Relaxed structures from a DFT study of these cases:
- interstitial P in NiAl (Pm-3m)
- a neutral Al vacancy in NiAl (Pm-3m); reconstructed, with one Ni atom moved from its own site to a site of Al
- P trapped at a vacancy of Al in NiAl (Pm-3m)
- a neutral Ni vacancy in NiAl (Pm-3m)
- P trapped at a vacancy of Ni in NiAl (Pm-3m)
- P migration by the interstitial mechanism in NiAl (Pm-3m)

They can include metastable forms, forms that only their symmetry keeps from distorting, and reference structures, such as a clean host or a free molecule. Many lattices were held, and may come from another functional. Learned potentials proposed many of the starting structures, and made any amorphous part.

A supercell (54 Al, 54 Ni and 1 P atoms), relaxed in r2SCAN:
109
Lattice="8.5857 0 8.5857 0 8.5857 8.5857 -8.5857 0 8.5857" pbc="T T T"
Ni 0.059 2.861 2.98
Al -1.422 1.433 4.289
Al 1.456 1.375 4.314
Ni -2.852 0.05 5.732
Ni -2.858 2.862 5.726
Ni 0.024 2.862 5.689
Al 1.433 1.442 7.146
Al 4.28 1.427 7.127
Al 1.433 4.282 7.146
Al -4.292 1.431 7.162
Al -1.433 1.456 7.152
Al -1.432 4.268 7.152
Ni 2.888 0.031 8.55
Ni -0.027 0.048 8.559
Ni -5.586 2.861 8.632
Ni -2.89 2.862 8.608
Ni -0.016 2.862 8.57
Ni 2.901 2.862 8.573
Ni -0.026 5.675 8.561
Ni -0.016 8.464 8.568
Al -4.272 1.375 10.042
Al -1.438 1.443 10.02
Al 4.305 1.448 10.012
Al 7.193 1.427 9.982
Al 1.428 1.468 10.015
Al -4.274 4.349 10.042
Al -1.438 4.281 10.021
Al 1.429 4.255 10.016
Al 4.306 4.276 10.012
Al 1.43 6.972 10.016
Al -1.443 7.117 10.013
Al -7.002 0.871 10.177
Ni 5.74 0.031 11.434
Ni -5.816 2.861 11.355
Ni -2.875 2.862 11.44
Ni 5.782 2.862 11.419
Ni 5.741 5.693 11.434
Ni -0.034 0.031 11.474
Ni 2.887 0.053 11.475
Ni -0.012 2.862 11.493
Ni 2.865 2.862 11.453
Ni -2.869 5.748 11.463
Ni -0.033 5.693 11.475
Ni 2.889 5.671 11.476
Ni -0.084 8.488 11.478
Ni -5.588 5.869 11.584
Ni 3.002 8.442 11.587
Al -1.458 1.428 12.867
Al 1.427 1.446 12.894
Al -4.312 1.455 12.86
Al 4.301 1.468 12.888
Al -7.13 4.348 12.898
Al -4.314 4.269 12.859
Al -1.459 4.297 12.867
Al 1.427 4.278 12.895
Al 4.302 4.256 12.888
Al 7.165 4.29 12.874
Al -1.452 7.148 12.9
Al 1.43 7.118 12.879
Al 4.328 7.054 12.913
Al -4.26 7.255 12.911
Ni 2.852 0.029 14.331
Ni -5.733 2.862 14.298
Ni -2.88 2.862 14.291
Ni -0.052 2.862 14.274
Ni 0.008 5.747 14.309
Ni 2.853 5.695 14.331
Ni 5.736 5.673 14.318
Ni -5.707 5.75 14.303
Ni -2.921 5.76 14.251
Ni -0.003 8.581 14.297
Ni 2.881 8.559 14.303
Ni 5.667 8.551 14.252
Ni 2.832 2.862 14.368
Al -1.537 1.268 15.637
Al -1.54 4.457 15.634
Al -4.306 4.298 15.713
Al 4.294 4.293 15.748
Al -7.16 7.116 15.729
Al -4.27 7.148 15.723
Al 7.135 7.112 15.723
Al -1.452 7.197 15.722
Al 1.427 7.193 15.728
Al 4.317 7.161 15.723
Al 1.395 1.429 15.781
Al 1.396 4.296 15.78
Ni -0.441 2.865 16.735
Ni -2.901 2.862 17.118
Ni -5.698 5.693 17.137
Ni 2.888 5.823 17.091
Ni -5.698 8.487 17.091
Ni -2.862 5.744 17.186
Ni 5.712 5.725 17.173
Ni -0.017 5.845 17.151
Ni -2.874 8.584 17.172
Ni 5.724 8.566 17.185
P 1.011 2.859 18.157
Al -1.393 4.297 18.568
Al -4.292 7.119 18.601
Al -1.443 7.192 18.598
Al 4.293 7.191 18.6
Al 1.429 7.337 18.6
Al 1.582 4.85 18.759
Ni -2.868 8.561 20.05
Ni -0.081 5.822 20.063
Al -1.45 7.161 21.487
Al 1.429 7.192 21.465
Ni -0.002 5.727 22.884
Ni 0.008 8.564 22.896

A supercell (54 Al, 54 Ni and 1 P atoms), relaxed in r2SCAN:
109
Lattice="8.5857 0 8.5857 0 8.5857 8.5857 -8.5857 0 8.5857" pbc="T T T"
Ni 0.075 0.092 2.861
Al -1.439 1.434 4.334
Al 1.221 1.447 4.873
Ni -2.851 0 5.732
Ni -2.851 2.865 5.734
Ni 2.894 2.885 5.833
Ni -0.091 3 5.858
Al -4.291 1.431 7.119
Al -1.433 1.431 7.189
Al 4.295 1.43 7.191
Al -1.478 4.319 7.216
Al 1.429 4.305 7.197
Al 1.429 1.431 7.347
Ni -2.886 0.017 8.594
Ni 5.735 0 8.579
Ni -2.889 2.844 8.601
Ni -0.039 2.894 8.632
Ni 2.891 2.889 8.628
Ni -0.022 5.726 8.588
Al -7.361 1.448 9.439
Al -4.358 1.427 10.017
Al -1.458 1.43 10.035
Al 4.294 1.432 10.029
Al 7.147 1.435 9.976
Al -1.445 4.307 10.039
Al 1.424 4.299 10.026
Al 4.312 4.279 10.025
Al -4.248 4.353 9.955
Al 1.426 7.138 9.964
Al -1.409 7.185 10.038
Al 1.426 1.431 10.055
Ni 5.745 0.028 11.448
Ni -8.482 2.767 11.449
Ni 5.741 2.837 11.448
Ni -2.912 2.861 11.447
Ni -0.029 2.869 11.447
Ni 2.866 2.898 11.448
Ni -5.594 3.221 11.446
Ni 2.878 5.697 11.447
Ni 5.749 5.686 11.447
Ni -2.84 5.76 11.448
Ni 0.012 5.752 11.447
Ni 3.043 8.194 11.445
P -6.586 1.392 11.45
Al 1.427 1.431 12.841
Al -4.358 1.427 12.877
Al -1.458 1.431 12.86
Al 4.294 1.431 12.866
Al -7.165 4.316 12.938
Al -1.444 4.307 12.856
Al 1.423 4.3 12.869
Al 4.311 4.28 12.87
Al 7.179 4.263 12.856
Al -4.25 4.352 12.94
Al 1.426 7.139 12.93
Al -4.277 7.167 12.866
Al -1.408 7.184 12.858
Al 4.351 7.084 12.957
Ni -2.887 0.018 14.299
Ni -2.89 2.845 14.294
Ni -0.038 2.894 14.263
Ni 2.892 2.89 14.267
Ni -5.721 5.727 14.326
Ni -0.021 5.726 14.308
Ni 2.864 5.722 14.328
Ni 5.745 5.681 14.3
Ni 8.561 5.724 14.315
Ni -2.847 5.761 14.29
Ni -5.695 8.559 14.265
Ni -0.079 8.454 14.438
Ni 2.888 8.564 14.419
Al 1.429 1.431 15.549
Al -1.433 1.431 15.706
Al -1.477 4.317 15.68
Al 1.43 4.305 15.699
Al 4.31 4.309 15.726
Al -7.156 7.143 15.7
Al -4.276 7.139 15.721
Al 7.11 7.133 15.691
Al -4.277 4.308 15.755
Al -1.476 7.131 15.79
Al 1.43 7.143 15.782
Al 4.31 7.141 15.759
Ni -0.09 2.998 17.037
Ni 8.507 8.457 17.045
Ni 2.895 2.887 17.063
Ni -5.697 8.563 17.061
Ni -2.851 2.863 17.161
Ni -5.722 5.72 17.153
Ni -2.84 5.679 17.18
Ni -0.024 5.723 17.166
Ni 2.865 5.727 17.155
Ni 5.738 5.763 17.191
Ni -0.039 8.553 17.215
Ni 2.891 8.559 17.217
Al 1.419 4.316 18.543
Al -4.234 7.083 18.522
Al -1.406 4.262 18.625
Al -1.442 7.138 18.62
Al 1.421 7.15 18.611
Al 4.309 7.167 18.615
Ni 0.01 5.7 20.034
Ni 2.868 5.742 20.033
Ni -2.9 8.577 20.033
Ni -0.035 8.579 20.033
Ni 2.866 8.552 20.033
Al -1.442 7.138 21.447
Al 1.422 7.15 21.456
Ni -0.038 8.554 22.852

A supercell (53 Al, 54 Ni and 1 P atoms), relaxed in r2SCAN:
108
Lattice="8.5857 0 8.5857 0 8.5857 8.5857 -8.5857 0 8.5857" pbc="T T T"
Ni 0.073 0.073 2.934
Ni 2.789 0.074 2.935
Ni 0.073 2.79 2.935
Al -1.495 1.431 4.293
P 1.43 1.431 4.293
Ni 0.072 0.072 5.653
Ni 2.789 0.074 5.652
Ni 0.073 2.789 5.652
Ni 2.789 2.789 5.653
Al -1.423 1.431 7.148
Al 4.284 1.431 7.147
Al -1.417 4.279 7.141
Al 1.431 4.285 7.147
Al -4.292 1.431 7.155
Al 1.431 1.431 7.218
Ni 5.723 -0.001 8.586
Ni -2.862 2.863 8.586
Ni -0.003 2.866 8.594
Ni 2.864 2.865 8.594
Ni 5.723 2.863 8.586
Ni -2.862 5.724 8.586
Ni -0.001 5.723 8.586
Ni 2.863 5.724 8.586
Al -7.155 1.431 9.955
Al -4.302 1.432 10.025
Al -1.432 1.431 10.016
Al 1.43 1.431 10.026
Al 4.294 1.431 10.017
Al 7.163 1.431 10.025
Al -4.308 4.279 10.031
Al -1.433 4.295 10.015
Al 1.431 4.294 10.017
Al 4.295 4.295 10.015
Al -1.417 7.169 10.031
Al 1.431 7.164 10.025
Ni -2.855 2.867 11.443
Ni 5.716 2.866 11.444
Ni -2.862 5.724 11.447
Ni -0.004 5.717 11.444
Ni 2.866 5.716 11.444
Ni 5.723 5.724 11.447
Ni 0.004 0.004 11.453
Ni 2.857 0.005 11.452
Ni -5.796 2.79 11.52
Ni 0.005 2.857 11.452
Ni 2.857 2.857 11.453
Al -4.229 1.432 12.879
Al -1.424 1.431 12.879
Al 1.431 1.431 12.879
Al 4.284 1.431 12.879
Al -4.301 4.285 12.879
Al -1.432 4.295 12.879
Al 1.43 4.285 12.879
Al 4.294 4.294 12.879
Al 7.163 4.285 12.879
Al -7.154 4.358 12.879
Al 1.43 7.091 12.879
Al -4.292 7.154 12.879
Al -1.423 7.163 12.879
Al 4.284 7.164 12.879
Ni 0.004 0.005 14.305
Ni 2.856 0.005 14.306
Ni -2.854 2.867 14.315
Ni 0.004 2.857 14.305
Ni 2.857 2.857 14.305
Ni 5.716 2.866 14.314
Ni -5.72 5.732 14.315
Ni -2.862 5.724 14.311
Ni -0.004 5.717 14.315
Ni 2.866 5.716 14.314
Ni 5.723 5.724 14.312
Ni 8.582 5.732 14.315
Ni -2.869 8.582 14.315
Ni 5.731 8.582 14.315
Al -1.432 1.431 15.742
Al 1.43 1.431 15.732
Al -4.308 4.279 15.727
Al -1.433 4.295 15.743
Al 1.431 4.294 15.741
Al 4.295 4.295 15.744
Al -7.155 7.154 15.742
Al -4.291 7.153 15.743
Al -1.418 7.169 15.727
Al 1.431 7.163 15.733
Al 4.278 7.169 15.727
Al 7.152 7.153 15.744
Ni -0.003 2.866 17.164
Ni 2.864 2.865 17.164
Ni -2.863 5.724 17.172
Ni -0.001 5.723 17.172
Ni 2.863 5.724 17.172
Ni -5.72 8.583 17.164
Ni -2.864 8.585 17.172
Ni -0.004 8.583 17.18
Ni 2.865 8.583 17.18
Ni 8.582 8.583 17.164
Al -1.418 4.279 18.617
Al 1.431 4.285 18.611
Al -4.308 7.169 18.617
Al -1.434 7.153 18.6
Al 1.43 7.154 18.602
Al 4.295 7.153 18.601
Ni -0.004 5.732 20.029
Ni 2.866 5.732 20.029
Ni -2.855 8.582 20.029
Ni 5.717 8.582 20.029
Al -1.433 7.153 21.465
Al 1.431 7.163 21.465

A supercell (54 Al, 53 Ni and 1 P atoms), relaxed in r2SCAN:
108
Lattice="8.5857 0 8.5857 0 8.5857 8.5857 -8.5857 0 8.5857" pbc="T T T"
Ni -2.844 0.001 2.847
Ni 2.845 0.001 2.847
Ni 0.001 2.845 2.847
Ni 0 0.001 2.885
Al -1.433 1.434 4.303
Al 1.434 1.434 4.303
Ni -2.862 0 5.722
Ni 0.001 0.001 5.727
Ni 2.863 0.001 5.722
Ni 0.001 2.863 5.722
Al -4.281 1.433 7.152
Al -1.427 1.428 7.157
Al 1.428 1.428 7.157
Al 4.282 1.433 7.152
Al -1.432 4.282 7.152
Al 1.433 4.282 7.152
Ni -5.694 0 8.586
Ni -2.859 0 8.586
Ni 0.001 0.001 8.586
Ni 2.86 0 8.586
Ni 5.696 0.001 8.586
Ni -5.739 2.846 8.586
Ni 5.74 2.847 8.586
Ni -2.864 2.865 8.586
Ni 0.001 2.86 8.586
Ni 2.865 2.865 8.586
Ni -2.845 5.74 8.586
Ni 0.001 5.697 8.586
Ni 2.847 5.74 8.586
P 0 8.584 8.585
Al -4.281 1.433 10.02
Al -1.427 1.428 10.015
Al 1.428 1.428 10.015
Al 4.282 1.433 10.02
Al -4.292 4.293 10.008
Al -1.432 4.282 10.02
Al 1.433 4.282 10.021
Al 4.294 4.294 10.008
Al -7.114 1.472 10.054
Al 7.115 1.472 10.055
Al -1.471 7.114 10.055
Al 1.472 7.115 10.055
Ni 0.001 0 11.446
Ni -2.864 2.865 11.45
Ni 2.865 2.865 11.45
Ni -5.721 5.722 11.45
Ni 0.001 5.742 11.433
Ni 5.722 5.722 11.45
Ni -2.862 0 11.45
Ni 2.864 0 11.45
Ni -5.703 2.883 11.467
Ni 0.001 2.863 11.45
Ni 5.704 2.883 11.467
Ni -2.882 5.703 11.467
Ni 2.883 5.704 11.467
Al -4.292 1.422 12.879
Al -1.432 1.434 12.869
Al 1.434 1.434 12.869
Al 4.294 1.423 12.879
Al -7.163 4.293 12.879
Al -4.292 4.293 12.879
Al -1.421 4.293 12.879
Al 1.423 4.293 12.879
Al 4.293 4.294 12.879
Al 7.164 4.293 12.879
Al -4.292 7.164 12.879
Al -1.433 7.153 12.889
Al 1.434 7.153 12.889
Al 4.294 7.164 12.879
Ni -2.844 0.001 14.325
Ni 0.001 0.001 14.288
Ni 2.845 0.001 14.325
Ni 0.001 2.845 14.325
Ni -5.721 2.865 14.308
Ni -2.882 2.883 14.29
Ni 2.883 2.883 14.291
Ni 5.722 2.865 14.308
Ni -8.585 5.741 14.325
Ni -5.702 5.703 14.29
Ni -2.864 5.722 14.308
Ni 0.001 5.724 14.308
Ni 2.865 5.722 14.308
Ni 5.704 5.703 14.291
Al -1.471 1.472 15.703
Al 1.472 1.472 15.703
Al -1.432 4.305 15.737
Al 1.433 4.305 15.737
Al -7.113 7.114 15.703
Al 7.114 7.114 15.702
Al -4.281 7.154 15.737
Al -1.427 7.159 15.742
Al 1.428 7.159 15.742
Al 4.282 7.154 15.738
Al -4.292 4.293 15.75
Al 4.294 4.293 15.75
Ni 0.001 2.893 17.172
Ni -2.864 5.722 17.172
Ni 0.001 5.727 17.172
Ni 2.865 5.722 17.172
Al -1.432 4.305 18.606
Al 1.433 4.305 18.606
Al -4.281 7.154 18.606
Al -1.427 7.159 18.601
Al 1.428 7.159 18.601
Al 4.282 7.154 18.606
Ni 0.001 5.723 20.036
Al -1.432 7.153 21.455
Al 1.434 7.153 21.455
